Relaxed point defects in K7CsSi8 (Pa-3)

Each is one defect in a periodic cell, named by the atoms that it adds and removes. Nearby atoms may have rearranged, and its site needn't be the most stable one. Unless it was free, the lattice is the bulk crystal's, which may come from another functional.

Si in place of one Cs atom (Cs3K28Si33, charge -2, atomic moments summing to 1 μB), relaxed in r2SCAN+rVV10:
64
Lattice="12.8848 0 0 0 12.8848 0 0 0 12.8848" pbc="T T T"
K 12.858 0.003 0.011
Cs 12.883 6.44 0
K 9.955 2.408 0.53
K 9.411 8.735 0.573
Si 2.742 1.169 0.902
Si 3.631 7.635 0.85
Si 0.902 2.754 1.173
Si 5.501 9.19 1.186
K 5.933 3.56 2.368
K 0.543 9.959 2.406
Si 2.731 2.73 2.719
Si 5.201 7.268 2.663
Si 1.171 0.912 2.758
Si 3.691 9.106 2.757
K 10.473 12.357 2.926
K 2.374 5.933 3.546
K 8.431 6.033 3.457
K 4.148 12.311 3.467
Si 7.621 0.857 3.631
Si 9.104 2.753 3.681
Si 11.702 7.38 3.694
Si 10.145 9.204 3.769
K 12.301 3.49 4.143
K 6.853 9.37 4.48
Si 7.267 2.679 5.198
Si 12.039 9.245 5.255
Si 9.183 1.192 5.5
Si 10.212 7.686 5.603
K 3.539 2.369 5.929
K 3.49 8.418 6.038
Cs 0.002 0.003 6.442
Si 6.368 6.344 6.357
K 0.006 6.455 6.443
K 6.438 12.875 6.419
K 9.386 4.475 6.852
K 9.353 10.528 6.941
Si 2.674 5.199 7.276
Si 3.704 11.687 7.384
Si 0.836 3.65 7.618
Si 5.623 10.208 7.694
K 6.028 3.456 8.435
K 0.594 9.404 8.744
Si 2.732 3.672 9.103
Si 1.186 5.505 9.19
Si 3.796 10.147 9.222
Si 5.275 12.05 9.235
K 10.538 6.935 9.347
K 8.744 0.573 9.385
K 4.489 6.852 9.375
K 2.411 0.518 9.968
Si 10.177 10.139 10.136
Si 11.717 11.973 10.125
Si 9.206 3.771 10.151
Si 7.693 5.609 10.2
K 12.359 2.915 10.475
K 6.968 9.363 10.531
Si 7.372 3.704 11.695
Si 11.98 10.13 11.71
Si 9.232 5.265 12.044
Si 10.12 11.696 11.956
K 3.466 4.144 12.304
K 2.915 10.486 12.361
Cs 6.439 0.006 12.882
K 6.419 6.451 12.858

Si in place of one Cs atom (Cs3K28Si33, charge -4, atomic moments summing to 0.3 μB), relaxed in r2SCAN+rVV10:
64
Lattice="12.8848 0 0 0 12.8848 0 0 0 12.8848" pbc="T T T"
Cs 12.882 6.439 0
K 12.865 12.883 0.007
K 9.936 2.376 0.545
K 9.399 8.734 0.586
Si 3.611 7.666 0.812
Si 2.754 1.184 0.94
Si 0.915 2.764 1.196
Si 5.499 9.191 1.175
K 5.932 3.582 2.386
K 0.54 9.954 2.374
Si 5.165 7.271 2.646
Si 3.679 9.118 2.737
Si 1.175 0.929 2.783
Si 2.735 2.751 2.753
K 10.497 12.347 2.941
K 2.355 5.957 3.544
K 4.154 12.306 3.487
Si 7.628 0.83 3.61
K 8.374 6.047 3.572
Si 9.085 2.752 3.679
Si 11.723 7.384 3.692
Si 10.165 9.207 3.772
K 12.278 3.498 4.167
K 6.861 9.281 4.518
Si 7.255 2.668 5.186
Si 12.083 9.261 5.23
Si 9.174 1.18 5.487
Si 10.244 7.7 5.61
K 3.546 2.386 5.955
K 3.594 8.346 6.038
Cs 0.003 0.003 6.442
Si 6.415 6.382 6.4
K 0.007 6.454 6.442
K 6.438 12.878 6.418
K 9.296 4.534 6.849
K 9.347 10.509 6.912
Si 2.643 5.182 7.27
Si 3.709 11.702 7.393
Si 0.788 3.633 7.641
Si 5.631 10.225 7.698
K 6.022 3.557 8.383
K 0.614 9.392 8.722
Si 2.709 3.666 9.1
Si 1.163 5.498 9.19
Si 3.81 10.147 9.216
K 4.546 6.835 9.273
K 10.556 6.909 9.345
Si 5.265 12.073 9.255
K 8.736 0.58 9.369
K 2.39 0.527 9.957
Si 10.163 10.121 10.104
Si 11.711 11.952 10.1
Si 9.215 3.761 10.165
Si 7.727 5.609 10.222
K 12.352 2.918 10.506
K 6.962 9.34 10.506
Si 7.373 3.701 11.702
Si 11.962 10.115 11.686
Si 10.11 11.684 11.922
Si 9.253 5.231 12.079
K 3.47 4.144 12.292
K 2.934 10.514 12.343
Cs 6.442 0.004 12.882
K 6.421 6.448 12.863

Si in place of one K atom (Cs4K27Si33, charge +3), relaxed in r2SCAN+rVV10:
64
Lattice="12.8848 0 0 0 12.8848 0 0 0 12.8848" pbc="T T T"
Cs 6.434 0.004 0.003
Si 12.872 -0.001 0.007
K 6.428 6.437 0.003
Cs 12.872 6.44 0.006
Si 2.329 0.67 0.475
K 9.887 2.531 0.527
K 9.382 8.859 0.607
Si 0.452 2.346 0.679
Si 3.659 7.504 0.962
Si 5.493 9.118 1.181
Si 2.214 2.23 2.235
Si 0.655 0.471 2.356
K 5.971 3.639 2.374
K 0.521 9.898 2.537
Si 5.279 7.3 2.791
Si 3.689 9.093 2.762
K 8.775 6.006 2.99
K 10.341 12.359 2.989
K 4.005 12.287 3.49
K 2.368 5.979 3.649
Si 7.492 0.952 3.67
Si 9.082 2.752 3.694
Si 11.703 7.386 3.769
Si 10.126 9.192 3.796
K 12.27 3.507 4.02
K 6.877 9.909 4.097
Si 7.289 2.783 5.286
Si 11.926 9.22 5.383
Si 9.111 1.177 5.502
Si 10.096 7.602 5.591
K 3.628 2.369 5.994
K 2.983 8.788 6.011
Cs 12.874 0.002 6.447
K 6.433 12.88 6.441
Cs 6.438 6.444 6.45
K 0.001 6.452 6.45
K 9.894 4.098 6.884
K 9.238 10.513 6.91
Si 2.778 5.282 7.312
Si 3.757 11.704 7.396
Si 0.94 3.672 7.509
Si 5.581 10.1 7.615
K 5.99 2.982 8.796
K 0.601 9.399 8.882
Si 2.739 3.687 9.099
Si 1.167 5.497 9.132
Si 3.792 10.137 9.21
Si 5.379 11.939 9.222
K 10.509 6.903 9.256
K 8.853 0.605 9.395
K 2.523 0.524 9.914
K 4.087 6.884 9.913
Si 9.187 3.795 10.137
Si 7.591 5.584 10.104
K 12.347 2.974 10.359
K 6.899 9.25 10.526
Si 12.211 12.41 10.544
Si 10.647 10.656 10.662
Si 7.376 3.761 11.709
Si 9.203 5.381 11.94
Si 12.404 10.536 12.224
K 3.466 4.021 12.287
K 2.971 10.356 12.37
Si 10.529 12.217 12.42

Si in place of one K atom (Cs4K27Si33, charge -1), relaxed in r2SCAN+rVV10:
64
Lattice="12.8848 0 0 0 12.8848 0 0 0 12.8848" pbc="T T T"
K 6.291 6.27 0.095
Cs 12.77 6.335 0.132
Cs 6.426 12.852 0.053
K 10.15 2.432 0.431
K 9.294 8.896 0.566
Si 2.663 1.089 0.836
Si 0.746 2.51 0.99
Si 3.638 7.594 1.039
Si 5.516 9.136 1.204
K 5.781 3.457 2.384
K 0.481 10.022 2.445
Si 1.02 0.723 2.556
Si 2.498 2.652 2.685
K 10.598 12.469 2.688
Si 5.274 7.345 2.847
Si 3.738 9.182 2.827
K 8.757 5.993 3.018
K 3.989 12.447 3.474
Si 7.561 0.93 3.599
Si 9.124 2.742 3.606
K 2.365 5.926 3.668
Si 11.682 7.375 3.822
Si 10.181 9.243 3.76
K 12.369 3.469 3.955
K 6.964 9.977 4.125
Si 7.366 2.759 5.231
Si 9.183 1.125 5.391
Si 11.95 9.238 5.372
Si 10.054 7.718 5.617
K 3.461 2.453 5.922
K 2.92 8.862 6.035
Cs 0.068 0.046 6.32
K 6.408 12.881 6.351
Cs 6.471 6.5 6.505
K 12.763 6.513 6.626
K 10.065 3.9 6.937
K 9.437 10.666 7.121
Si 2.707 5.391 7.408
Si 3.738 11.741 7.502
Si 0.915 3.743 7.61
Si 5.57 10.123 7.627
K 5.977 3.089 8.719
K 0.61 9.523 8.996
Si 2.765 3.735 9.133
Si 5.477 11.96 9.203
Si 1.132 5.479 9.298
Si 3.863 10.203 9.331
K 10.468 6.996 9.411
K 8.524 0.703 9.577
Si 11.317 12.099 9.573
K 4.002 6.961 10.062
Si 9.282 3.882 10.18
Si 7.563 5.571 10.188
K 2.835 0.656 10.254
K 12.473 2.476 10.451
K 6.942 9.206 10.528
Si 10.264 10.151 10.459
Si 0.08 12.025 11.255
Si 7.421 3.652 11.689
Si 9.117 5.371 12.044
Si 10.603 12.04 11.958
Si 12.024 10.028 12.114
K 3.242 4.098 12.446
K 2.793 10.594 12.591

Si in place of one K atom (Cs4K27Si33, charge -3), loosely relaxed in r2SCAN+rVV10:
64
Lattice="12.8848 0 0 0 12.8848 0 0 0 12.8848" pbc="T T T"
K 6.423 6.446 0
K 9.446 8.933 0.401
K 10.18 2.286 0.463
Si 2.469 0.966 0.754
Si 3.672 7.626 0.914
Si 0.715 2.573 1.005
Si 5.49 9.236 1.108
K 0.422 10.188 2.285
K 5.891 3.496 2.437
Si 0.917 0.772 2.546
Si 2.61 2.628 2.647
Si 5.28 7.425 2.739
Si 3.693 9.222 2.703
K 10.593 12.463 2.71
K 8.893 5.938 2.848
K 3.93 12.478 3.441
K 2.405 5.92 3.499
Si 7.606 0.911 3.689
Si 9.179 2.724 3.696
Si 11.777 7.401 3.66
Si 10.171 9.199 3.664
K 12.445 3.448 4.014
K 6.961 10.048 3.973
Si 7.389 2.735 5.3
Si 11.946 9.214 5.27
Si 9.217 1.128 5.492
Si 10.131 7.602 5.456
K 3.522 2.444 5.893
K 2.859 8.899 5.919
Cs 6.434 6.443 6.441
K 12.873 6.454 6.464
K 6.449 12.861 6.451
Cs 12.869 12.88 6.454
K 9.993 3.982 6.985
K 9.347 10.407 7.027
Si 2.739 5.277 7.423
Si 3.654 11.757 7.399
Si 0.914 3.671 7.615
Si 5.46 10.127 7.611
K 5.926 2.837 8.906
K 0.408 9.448 8.907
Si 2.71 3.663 9.199
Si 1.114 5.469 9.238
Si 3.662 10.174 9.207
Si 5.261 11.961 9.209
K 10.435 6.964 9.388
K 8.935 0.404 9.464
K 3.977 6.957 10.026
K 2.282 0.421 10.189
Si 9.17 3.661 10.21
Si 7.581 5.457 10.159
Si 10.257 10.268 10.271
Si 11.962 12.146 10.358
K 6.971 9.372 10.459
K 12.457 2.704 10.617
Si 7.361 3.654 11.795
Si 12.189 10.358 11.924
Si 9.18 5.268 11.988
Si 10.413 11.969 12.178
K 3.432 3.952 12.47
K 2.7 10.623 12.454
Si 12.822 12.836 12.832
Cs 12.874 6.459 12.877
Cs 6.451 12.877 12.882

Si in place of one K atom (Cs4K27Si33, charge +2, atomic moments summing to 0.4 μB), relaxed in r2SCAN+rVV10:
64
Lattice="12.8848 0 0 0 12.8848 0 0 0 12.8848" pbc="T T T"
Cs 6.423 0.006 0.002
K 6.428 6.432 0
Cs 12.875 6.441 0.007
Si 12.849 12.882 0.018
K 9.957 2.454 0.514
Si 2.37 0.777 0.576
K 9.387 8.873 0.585
Si 0.552 2.405 0.805
Si 3.665 7.535 0.935
Si 5.492 9.146 1.152
Si 0.771 0.583 2.425
Si 2.364 2.366 2.364
K 5.944 3.608 2.396
K 0.504 9.976 2.469
Si 3.686 9.12 2.736
Si 5.28 7.331 2.769
K 10.417 12.383 2.923
K 8.813 5.978 2.953
K 3.99 12.318 3.477
K 2.388 5.945 3.601
Si 7.522 0.934 3.678
Si 9.107 2.735 3.7
Si 11.726 7.395 3.738
Si 10.147 9.203 3.778
K 12.303 3.486 4.005
K 6.903 9.951 4.065
Si 7.316 2.766 5.294
Si 11.952 9.215 5.358
Si 9.135 1.154 5.506
Si 10.118 7.601 5.562
K 3.593 2.385 5.952
K 2.944 8.816 5.979
Cs 12.875 0.002 6.446
K 0.005 6.443 6.439
Cs 6.441 6.446 6.448
K 6.427 12.879 6.443
K 9.937 4.067 6.914
K 9.271 10.492 6.938
Si 2.764 5.276 7.338
Si 3.723 11.724 7.4
Si 0.92 3.669 7.54
Si 5.546 10.115 7.617
K 5.964 2.956 8.821
K 0.563 9.412 8.889
Si 2.72 3.681 9.125
Si 1.147 5.496 9.152
Si 3.759 10.153 9.215
Si 5.341 11.958 9.221
K 10.496 6.934 9.285
K 8.87 0.579 9.408
K 4.061 6.91 9.949
K 2.441 0.503 9.974
Si 7.602 5.556 10.12
Si 9.202 3.772 10.156
K 12.377 2.917 10.443
K 6.931 9.285 10.507
Si 10.513 10.519 10.52
Si 12.087 12.318 10.5
Si 7.388 3.732 11.727
Si 9.207 5.352 11.962
Si 12.292 10.482 12.116
K 3.46 3.996 12.319
Si 10.453 12.093 12.318
K 2.901 10.425 12.389

Si in place of one K atom (Cs4K27Si33, charge -2, atomic moments summing to 0.4 μB), loosely relaxed in r2SCAN+rVV10:
64
Lattice="12.8848 0 0 0 12.8848 0 0 0 12.8848" pbc="T T T"
Cs 6.441 0 0.008
K 6.428 6.442 -0.001
Cs 12.877 6.452 0.001
K 9.415 8.896 0.435
K 10.174 2.289 0.465
Si 2.528 1.018 0.728
Si 3.674 7.621 0.902
Si 0.766 2.596 0.968
Si 5.488 9.227 1.107
K 0.414 10.18 2.3
K 5.893 3.504 2.428
Si 0.936 0.757 2.485
Si 2.602 2.616 2.646
Si 5.275 7.415 2.735
Si 3.682 9.211 2.695
K 10.6 12.441 2.736
K 8.894 5.934 2.868
K 3.923 12.462 3.449
K 2.404 5.903 3.495
Si 7.603 0.906 3.689
Si 9.174 2.718 3.7
Si 11.775 7.398 3.679
Si 10.17 9.191 3.696
K 12.443 3.421 4.002
K 6.954 10.038 3.974
Si 7.382 2.731 5.3
Si 11.957 9.212 5.291
Si 9.213 1.125 5.499
Si 10.137 7.592 5.486
K 3.525 2.428 5.917
K 2.861 8.893 5.918
Cs 6.43 6.437 6.438
K 6.446 12.86 6.447
Cs 12.871 -0.001 6.455
K 12.871 6.448 6.458
K 9.991 3.99 6.984
K 9.338 10.431 6.987
Si 2.726 5.291 7.396
Si 3.659 11.76 7.398
Si 0.905 3.674 7.604
Si 5.467 10.13 7.615
K 5.928 2.84 8.908
K 0.413 9.473 8.906
Si 2.708 3.688 9.181
Si 1.106 5.482 9.219
Si 3.67 10.182 9.21
Si 5.267 11.97 9.212
K 8.943 0.425 9.45
K 10.437 6.987 9.396
K 3.98 6.959 10.003
K 2.278 0.452 10.167
Si 9.19 3.671 10.21
Si 7.591 5.463 10.157
Si 10.273 10.285 10.265
Si 11.945 12.161 10.413
K 6.971 9.374 10.475
K 12.466 2.715 10.609
Si 7.378 3.656 11.791
Si 9.187 5.271 11.993
Si 12.127 10.325 11.97
Si 10.349 11.899 12.202
K 3.453 3.988 12.445
K 2.71 10.618 12.456
Si 12.81 12.817 12.817

One K vacancy (Cs8K55Si64, charge -1), relaxed in r2SCAN+rVV10:
127
Lattice="12.8848 12.8848 0 12.8848 0 -12.8848 0 12.8848 -12.8848" pbc="T T T"
K 18.748 16.401 -23.387
Si 13.867 13.635 -23.214
Si 15.462 15.464 -23.197
Si 18.172 20.23 -22.998
K 23.458 25.332 -23.04
K 21.721 18.862 -22.869
K 15.271 18.748 -22.255
Si 23.081 22.103 -22.051
K 12.407 16.311 -21.8
K 19.855 22.85 -21.714
Si 12.006 9.197 -20.485
Si 20.229 15.658 -20.484
Si 9.214 14.015 -20.275
Si 23.039 20.499 -20.265
K 16.398 15.269 -19.911
K 15.786 21.72 -19.795
Cs 12.892 12.871 -19.469
Cs 19.364 19.364 -19.292
K 9.407 10.534 -18.847
K 22.851 16.94 -18.801
Si 16.591 11.708 -18.401
Si 15.656 18.171 -18.426
Si 13.823 16.571 -18.193
Si 18.391 23.036 -18.159
K 13.387 9.373 -16.965
K 18.861 15.786 -16.936
Si 14.013 5.492 -16.556
Si 16.622 10.13 -16.591
Si 18.192 11.945 -16.571
Si 5.283 12.002 -16.574
Si 15.639 16.59 -16.624
Si 14.061 18.4 -16.591
Si 16.603 23.076 -16.557
K 10.534 6.922 -16.364
K 8.805 13.386 -16.396
K 21.799 13.361 -16.307
K 15.269 13.372 -15.829
K 16.941 19.851 -15.805
Si 10.152 10.151 -15.617
Si 11.726 11.962 -15.642
Si 9.179 16.621 -15.639
Si 22.099 16.601 -15.576
Si 20.497 18.39 -15.619
K 12.398 15.829 -15.269
K 6.922 9.405 -15.237
K 25.327 15.611 -15.2
Si 7.368 16.589 -14.062
Si 11.963 10.127 -14.043
Si 20.275 16.555 -14.015
Si 12.139 23.218 -13.865
Si 9.195 5.283 -13.767
Si 10.128 11.726 -13.806
Si 9.197 18.192 -13.824
Si 23.222 11.906 -13.633
K 16.308 3.969 -13.364
K 15.829 10.501 -13.372
K 16.396 16.964 -13.388
K 15.615 23.452 -13.328
Cs 12.87 6.298 -12.88
K 6.443 6.443 -12.886
Cs 6.3 12.89 -12.902
K 12.885 12.885 -12.885
Cs 19.471 12.879 -12.869
Cs 12.901 19.47 -12.891
K 10.154 2.317 -12.443
K 9.373 8.806 -12.382
K 9.941 15.269 -12.398
K 9.462 21.8 -12.406
Si 2.549 13.862 -12.137
Si 15.643 14.045 -11.964
Si 16.575 20.486 -12.003
Si 13.631 2.549 -11.906
Si 16.573 7.578 -11.946
Si 5.496 9.214 -11.756
Si 18.401 9.18 -11.709
Si 13.806 15.642 -11.727
K 0.444 10.159 -10.57
K 13.372 9.941 -10.502
K 18.848 16.365 -10.534
Si 5.274 7.379 -10.153
Si 3.672 9.168 -10.194
Si 15.617 15.619 -10.153
Si 16.591 9.149 -10.132
Si 14.044 13.808 -10.128
K 8.828 5.919 -9.966
K 10.501 12.398 -9.941
K 3.974 12.409 -9.464
K 16.965 12.384 -9.374
K 15.236 18.848 -9.406
Si 9.168 2.693 -9.214
Si 11.708 7.369 -9.179
Si 7.578 13.825 -9.198
Si 20.487 13.768 -9.197
Si 9.148 15.64 -9.179
Si 11.758 20.277 -9.214
Si 10.132 9.18 -9.147
K 6.909 9.984 -8.834
K 12.383 16.397 -8.806
Si 7.379 2.733 -7.612
Si 11.947 9.198 -7.578
Si 9.179 14.062 -7.369
Si 10.114 7.599 -7.345
K 2.919 8.831 -6.969
K 16.362 15.236 -6.923
Cs 6.406 6.406 -6.478
K 6.443 0 -6.443
K 0 6.442 -6.443
K 12.884 6.442 -6.443
K 6.443 12.886 -6.441
Cs 12.879 12.898 -6.301
K 9.984 4.05 -5.976
K 9.372 10.5 -5.86
Si 2.732 5.271 -5.505
Si 16.556 11.755 -5.495
Si 5.542 10.113 -5.287
Si 13.765 16.573 -5.285
K 5.916 2.919 -4.057
K 13.363 9.458 -3.971
Si 2.689 3.666 -3.719
K 10.5 7.022 -3.515
K 4.048 6.907 -2.901
Si 7.598 5.54 -2.773
K 2.314 0.438 -2.73
Si 10.308 10.306 -2.574
Si 11.906 12.134 -2.555
K 7.023 9.368 -2.384
K 6.442 6.442 -0.001
